Relaxed structures from a DFT study of Al(N(CH3)2) adsorbed on Mo(110)

They can include metastable forms and reference structures, such as a clean host or a free molecule. Learned potentials proposed many of the starting structures, and made any amorphous part.

A slab (AlC2H6Mo64N), relaxed in rev-vdW-DF2 with the first 32 atoms held:
74
Lattice="10.9074 0 0 -3.6358 10.2836 0 0 0 25" pbc="T T F"
Mo 0 0 6
Mo 2.727 0 6
Mo 5.454 0 6
Mo 8.181 0 6
Mo -0.909 2.571 6
Mo 1.818 2.571 6
Mo 4.545 2.571 6
Mo 7.272 2.571 6
Mo -1.818 5.142 6
Mo 0.909 5.142 6
Mo 3.636 5.142 6
Mo 6.363 5.142 6
Mo -2.727 7.713 6
Mo 0 7.713 6
Mo 2.727 7.713 6
Mo 5.454 7.713 6
Mo 0.909 1.285 8.226
Mo 3.636 1.285 8.226
Mo 6.363 1.285 8.226
Mo 9.089 1.285 8.226
Mo 0 3.856 8.226
Mo 2.727 3.856 8.226
Mo 5.454 3.856 8.226
Mo 8.181 3.856 8.226
Mo -0.909 6.427 8.226
Mo 1.818 6.427 8.226
Mo 4.545 6.427 8.226
Mo 7.272 6.427 8.226
Mo -1.818 8.998 8.226
Mo 0.909 8.998 8.226
Mo 3.636 8.998 8.226
Mo 6.363 8.998 8.226
Mo 8.18 -0.001 10.447
Mo -0.897 2.587 10.44
Mo 0.003 0.002 10.463
Mo 2.73 0.001 10.455
Mo 1.824 2.567 10.464
Mo 4.552 2.565 10.462
Mo 7.272 2.575 10.463
Mo 0.909 5.142 10.466
Mo 3.641 5.138 10.466
Mo 6.363 5.145 10.455
Mo 9.085 5.146 10.464
Mo -0.005 7.716 10.466
Mo 2.721 7.704 10.459
Mo 5.441 7.722 10.471
Mo 8.173 7.717 10.462
Mo 1.831 10.274 10.472
Mo 0.937 1.278 12.603
Mo 3.647 1.292 12.604
Mo 6.375 1.3 12.621
Mo 9.108 1.311 12.611
Mo 0.001 3.858 12.592
Mo 2.728 3.852 12.604
Mo 5.455 3.856 12.602
Mo 8.164 3.88 12.603
Mo -0.913 6.427 12.604
Mo 1.796 6.395 12.581
Mo 4.554 6.393 12.597
Mo 7.275 6.44 12.602
Mo -1.818 8.999 12.602
Mo 0.875 8.995 12.597
Mo 6.373 9.016 12.619
Mo 3.603 8.949 12.695
Al 8.267 0.145 14.672
N 3.585 8.899 15.068
H 5.27 7.622 15.311
H 1.775 9.989 15.318
H 3.684 6.793 15.385
H 1.595 8.209 15.403
C 4.232 7.716 15.665
C 2.25 9.062 15.674
H 4.236 7.785 16.77
H 2.32 9.098 16.777

A slab (AlC2H6Mo64N), relaxed in rev-vdW-DF2 with the first 32 atoms held:
74
Lattice="10.9074 0 0 -3.6358 10.2836 0 0 0 25" pbc="T T F"
Mo 0 0 6
Mo 2.727 0 6
Mo 5.454 0 6
Mo 8.181 0 6
Mo -0.909 2.571 6
Mo 1.818 2.571 6
Mo 4.545 2.571 6
Mo 7.272 2.571 6
Mo -1.818 5.142 6
Mo 0.909 5.142 6
Mo 3.636 5.142 6
Mo 6.363 5.142 6
Mo -2.727 7.713 6
Mo 0 7.713 6
Mo 2.727 7.713 6
Mo 5.454 7.713 6
Mo 0.909 1.285 8.226
Mo 3.636 1.285 8.226
Mo 6.363 1.285 8.226
Mo 9.089 1.285 8.226
Mo 0 3.856 8.226
Mo 2.727 3.856 8.226
Mo 5.454 3.856 8.226
Mo 8.181 3.856 8.226
Mo -0.909 6.427 8.226
Mo 1.818 6.427 8.226
Mo 4.545 6.427 8.226
Mo 7.272 6.427 8.226
Mo -1.818 8.998 8.226
Mo 0.909 8.998 8.226
Mo 3.636 8.998 8.226
Mo 6.363 8.998 8.226
Mo 1.809 2.558 10.443
Mo 5.463 7.725 10.443
Mo 0 0 10.462
Mo 5.454 0 10.46
Mo 8.178 0.004 10.465
Mo 4.548 2.564 10.46
Mo 7.265 2.576 10.472
Mo 9.994 2.572 10.465
Mo -1.818 5.142 10.46
Mo 0.902 5.143 10.46
Mo 3.636 5.142 10.453
Mo 6.37 5.141 10.46
Mo -2.722 7.711 10.465
Mo 0.007 7.708 10.472
Mo 2.723 7.719 10.46
Mo -0.906 10.28 10.465
Mo 0.911 1.288 12.594
Mo 3.656 1.276 12.608
Mo 6.361 1.291 12.606
Mo 9.099 1.279 12.607
Mo 2.704 3.825 12.584
Mo -0.016 3.872 12.608
Mo 8.175 3.856 12.606
Mo -0.903 6.428 12.606
Mo 7.287 6.412 12.608
Mo 4.567 6.459 12.584
Mo -1.828 9.005 12.607
Mo 0.91 8.992 12.606
Mo 3.616 9.008 12.608
Mo 6.361 8.996 12.594
Mo 5.44 3.866 12.652
Mo 1.832 6.417 12.653
Al 3.636 5.142 14.662
N 3.637 5.136 16.455
H 5.348 3.911 16.598
H 1.927 6.361 16.611
C 4.623 4.426 17.247
C 2.651 5.839 17.255
H 4.147 3.666 17.896
H 2.087 5.141 17.904
H 5.186 5.118 17.904
H 3.127 6.592 17.912

A slab (AlC2H6Mo64N), relaxed in rev-vdW-DF2 with the first 32 atoms held:
74
Lattice="10.9074 0 0 -3.6358 10.2836 0 0 0 25" pbc="T T F"
Mo 0 0 6
Mo 2.727 0 6
Mo 5.454 0 6
Mo 8.181 0 6
Mo -0.909 2.571 6
Mo 1.818 2.571 6
Mo 4.545 2.571 6
Mo 7.272 2.571 6
Mo -1.818 5.142 6
Mo 0.909 5.142 6
Mo 3.636 5.142 6
Mo 6.363 5.142 6
Mo -2.727 7.713 6
Mo 0 7.713 6
Mo 2.727 7.713 6
Mo 5.454 7.713 6
Mo 0.909 1.285 8.226
Mo 3.636 1.285 8.226
Mo 6.363 1.285 8.226
Mo 9.089 1.285 8.226
Mo 0 3.856 8.226
Mo 2.727 3.856 8.226
Mo 5.454 3.856 8.226
Mo 8.181 3.856 8.226
Mo -0.909 6.427 8.226
Mo 1.818 6.427 8.226
Mo 4.545 6.427 8.226
Mo 7.272 6.427 8.226
Mo -1.818 8.998 8.226
Mo 0.909 8.998 8.226
Mo 3.636 8.998 8.226
Mo 6.363 8.998 8.226
Mo 1.799 2.553 10.431
Mo 5.464 7.737 10.43
Mo 8.177 0.006 10.462
Mo 10.905 0.002 10.46
Mo 4.545 2.569 10.467
Mo 7.253 2.584 10.478
Mo 9.992 2.573 10.462
Mo -1.816 5.142 10.457
Mo 0.906 5.145 10.462
Mo 3.648 5.134 10.464
Mo 6.365 5.143 10.467
Mo -2.721 7.71 10.468
Mo 0.014 7.703 10.475
Mo 2.723 7.715 10.462
Mo -0.904 10.28 10.468
Mo 1.819 10.283 10.457
Mo 2.671 3.792 12.547
Mo 4.587 6.503 12.546
Mo 0.91 1.283 12.594
Mo 3.641 1.275 12.604
Mo 6.356 1.278 12.606
Mo 9.103 1.276 12.604
Mo -0.031 3.863 12.607
Mo 8.186 3.866 12.606
Mo -0.888 6.417 12.605
Mo 7.284 6.427 12.603
Mo -1.833 9.01 12.605
Mo 0.926 8.982 12.605
Mo 3.619 9.026 12.607
Mo 6.366 8.999 12.594
Mo 1.83 6.419 12.689
Mo 5.493 3.83 12.775
Al 3.762 5.054 14.555
N 5.271 3.996 15.105
H 4.126 2.224 15.373
H 6.546 5.679 15.36
H 5.88 2.03 15.665
H 7.329 4.098 15.658
C 5.019 2.713 15.791
C 6.393 4.674 15.783
H 4.862 2.876 16.874
H 6.19 4.771 16.867

A slab (AlC2H6Mo64N), relaxed in rev-vdW-DF2 with the first 32 atoms held:
74
Lattice="10.9074 0 0 -3.6358 10.2836 0 0 0 25" pbc="T T F"
Mo 0 0 6
Mo 2.727 0 6
Mo 5.454 0 6
Mo 8.181 0 6
Mo -0.909 2.571 6
Mo 1.818 2.571 6
Mo 4.545 2.571 6
Mo 7.272 2.571 6
Mo -1.818 5.142 6
Mo 0.909 5.142 6
Mo 3.636 5.142 6
Mo 6.363 5.142 6
Mo -2.727 7.713 6
Mo 0 7.713 6
Mo 2.727 7.713 6
Mo 5.454 7.713 6
Mo 0.909 1.285 8.226
Mo 3.636 1.285 8.226
Mo 6.363 1.285 8.226
Mo 9.089 1.285 8.226
Mo 0 3.856 8.226
Mo 2.727 3.856 8.226
Mo 5.454 3.856 8.226
Mo 8.181 3.856 8.226
Mo -0.909 6.427 8.226
Mo 1.818 6.427 8.226
Mo 4.545 6.427 8.226
Mo 7.272 6.427 8.226
Mo -1.818 8.998 8.226
Mo 0.909 8.998 8.226
Mo 3.636 8.998 8.226
Mo 6.363 8.998 8.226
Mo 7.263 2.558 10.443
Mo 0.009 7.725 10.444
Mo 0 0 10.46
Mo 2.724 0.004 10.465
Mo 5.454 0 10.462
Mo -0.905 2.565 10.46
Mo 1.811 2.576 10.472
Mo 4.54 2.572 10.465
Mo -1.818 5.142 10.453
Mo 0.916 5.141 10.459
Mo 3.636 5.142 10.46
Mo 6.355 5.143 10.46
Mo 2.731 7.712 10.465
Mo 5.46 7.708 10.472
Mo 8.177 7.719 10.459
Mo 4.548 10.28 10.465
Mo 0.908 1.291 12.606
Mo 3.645 1.279 12.607
Mo 6.364 1.288 12.594
Mo 9.109 1.276 12.608
Mo 8.159 3.826 12.585
Mo 2.721 3.856 12.606
Mo 5.438 3.872 12.608
Mo 1.834 6.412 12.608
Mo 4.551 6.428 12.606
Mo -0.886 6.46 12.583
Mo -1.838 9.008 12.608
Mo 0.908 8.996 12.594
Mo 3.626 9.005 12.607
Mo 6.365 8.992 12.606
Mo -0.014 3.866 12.652
Mo 7.286 6.417 12.653
Al -1.817 5.141 14.662
N -1.789 5.173 16.455
H -0.049 3.989 16.596
H 7.388 6.369 16.611
C -0.773 4.506 17.246
C 8.135 5.878 17.255
H -1.22 3.753 17.924
H -0.213 5.226 17.873
H 7.598 5.188 17.934
H -2.298 6.658 17.88

A slab (AlC2H6Mo64N), relaxed in rev-vdW-DF2 with the first 32 atoms held:
74
Lattice="10.9074 0 0 -3.6358 10.2836 0 0 0 25" pbc="T T F"
Mo 0 0 6
Mo 2.727 0 6
Mo 5.454 0 6
Mo 8.181 0 6
Mo -0.909 2.571 6
Mo 1.818 2.571 6
Mo 4.545 2.571 6
Mo 7.272 2.571 6
Mo -1.818 5.142 6
Mo 0.909 5.142 6
Mo 3.636 5.142 6
Mo 6.363 5.142 6
Mo -2.727 7.713 6
Mo 0 7.713 6
Mo 2.727 7.713 6
Mo 5.454 7.713 6
Mo 0.909 1.285 8.226
Mo 3.636 1.285 8.226
Mo 6.363 1.285 8.226
Mo 9.089 1.285 8.226
Mo 0 3.856 8.226
Mo 2.727 3.856 8.226
Mo 5.454 3.856 8.226
Mo 8.181 3.856 8.226
Mo -0.909 6.427 8.226
Mo 1.818 6.427 8.226
Mo 4.545 6.427 8.226
Mo 7.272 6.427 8.226
Mo -1.818 8.998 8.226
Mo 0.909 8.998 8.226
Mo 3.636 8.998 8.226
Mo 6.363 8.998 8.226
Mo 7.263 2.558 10.443
Mo 0.009 7.725 10.443
Mo 0 0 10.46
Mo 2.724 0.004 10.465
Mo 5.454 0 10.462
Mo -0.905 2.564 10.459
Mo 1.811 2.576 10.472
Mo 4.54 2.572 10.465
Mo -1.818 5.142 10.453
Mo 0.916 5.141 10.46
Mo 3.636 5.142 10.46
Mo 6.355 5.143 10.46
Mo 2.731 7.711 10.465
Mo 5.46 7.708 10.472
Mo 8.177 7.719 10.46
Mo 4.548 10.28 10.465
Mo 0.907 1.291 12.606
Mo 3.645 1.279 12.607
Mo 6.364 1.288 12.594
Mo 9.109 1.276 12.608
Mo 8.158 3.824 12.584
Mo 2.721 3.856 12.606
Mo 5.438 3.872 12.608
Mo 1.834 6.412 12.608
Mo 4.551 6.428 12.606
Mo -0.887 6.459 12.584
Mo -1.838 9.008 12.608
Mo 0.907 8.996 12.594
Mo 3.626 9.005 12.607
Mo 6.364 8.992 12.606
Mo -0.014 3.866 12.652
Mo 7.286 6.417 12.653
Al -1.818 5.142 14.662
N 9.089 5.133 16.455
H -0.092 3.93 16.597
H 7.361 6.332 16.612
C -0.824 4.434 17.247
C 8.093 5.821 17.255
H -1.29 3.667 17.894
H -0.27 5.132 17.905
H 7.541 5.115 17.905
H 8.559 6.581 17.912
